Relaxed structures: TeO2 on SnSe2

In the stack, the two sheets are strained by up to about 3% to share a cell.

The stack (O48Se28Sn14Te24), relaxed in r2SCAN+rVV10:
114
Lattice="7.6274 0 0 1.7568 22.9741 0 0 0 24.275" pbc="T T F"
Se 3.793 2.184 6.985
Se 7.614 2.191 7
Se 1.871 5.472 7.001
Se 5.686 5.47 6.995
Se 3.746 8.752 6.988
Se 7.572 8.753 6.998
Se 1.831 12.035 7
Se 5.646 12.033 6.986
Se 3.706 15.314 6.988
Se 7.528 15.316 6.995
Se 1.788 18.6 6.999
Se 5.594 18.599 6.983
Se 3.667 21.879 6.997
Se 7.491 21.881 6.992
Sn 3.815 0.001 8.577
Sn 1.89 3.278 8.583
Sn 5.693 3.276 8.577
Sn 3.773 6.569 8.578
Sn 7.583 6.566 8.58
Sn 1.844 9.847 8.583
Sn 5.65 9.848 8.573
Sn 3.735 13.133 8.578
Sn 7.54 13.128 8.579
Sn 1.801 16.411 8.581
Sn 5.61 16.413 8.573
Sn 3.69 19.691 8.584
Sn 7.494 19.688 8.577
Sn 1.756 22.972 8.584
Se 1.899 1.089 10.177
Se 5.704 1.098 10.17
Se 3.79 4.369 10.157
Se 7.601 4.381 10.168
Se 1.86 7.66 10.176
Se 5.666 7.67 10.159
Se 3.752 10.94 10.158
Se 7.555 10.946 10.165
Se 1.814 14.22 10.172
Se 5.622 14.22 10.157
Se 3.708 17.491 10.167
Se 7.506 17.509 10.165
Se 1.775 20.782 10.177
Se 5.596 20.782 10.159
O 7.155 1.607 13.309
O 1.966 3.107 13.299
O 3.625 5.444 13.324
O 6.077 6.913 13.33
O 7.734 9.261 13.309
O 2.547 10.757 13.311
O 4.214 13.093 13.307
O 6.662 14.591 13.314
O 8.333 16.919 13.322
O 3.136 18.425 13.315
O 4.784 20.757 13.337
O 7.245 22.238 13.304
Te 3.827 3.613 13.847
Te 7.938 7.435 13.849
Te 4.413 11.268 13.847
Te 4.998 18.928 13.85
Te 9.11 22.754 13.844
Te 7.789 3.434 13.859
Te 4.271 7.265 13.86
Te 8.372 11.09 13.86
Te 4.855 14.922 13.853
Te 8.525 15.093 13.858
Te 8.958 18.752 13.858
Te 5.442 22.581 13.856
O 1.504 0.294 14.938
O 4.334 1.352 14.931
O 5.606 4.124 14.94
O 0.814 5.181 14.936
O 2.09 7.952 14.939
O 4.92 9.01 14.934
O 6.193 11.783 14.94
O 1.4 12.839 14.937
O 2.676 15.611 14.945
O 5.504 16.669 14.929
O 6.779 19.439 14.938
O 1.98 20.498 14.932
O 6.748 0.047 15.625
O 0.399 2.816 15.64
O 3.225 3.873 15.629
O 4.499 6.651 15.643
O 7.337 7.707 15.632
O 0.98 10.474 15.641
O 3.811 11.533 15.63
O 5.086 14.307 15.634
O 7.92 15.364 15.638
O 1.563 18.137 15.639
O 4.399 19.186 15.633
O 5.674 21.966 15.638
Te 0.899 0.557 16.72
Te 4.562 0.737 16.714
Te 5.005 4.386 16.723
Te 1.042 4.566 16.717
Te 1.484 8.216 16.722
Te 5.148 8.394 16.717
Te 5.591 12.044 16.723
Te 1.627 12.224 16.717
Te 2.071 15.874 16.727
Te 5.733 16.053 16.712
Te 6.177 19.701 16.723
Te 2.212 19.882 16.714
O 2.76 1.064 17.268
O 5.201 2.562 17.261
O 6.866 4.893 17.268
O 1.68 6.392 17.262
O 3.346 8.723 17.269
O 5.787 10.221 17.262
O 7.452 12.551 17.27
O 2.266 14.049 17.264
O 3.932 16.381 17.269
O 6.373 17.878 17.261
O 8.037 20.21 17.268
O 2.851 21.707 17.26
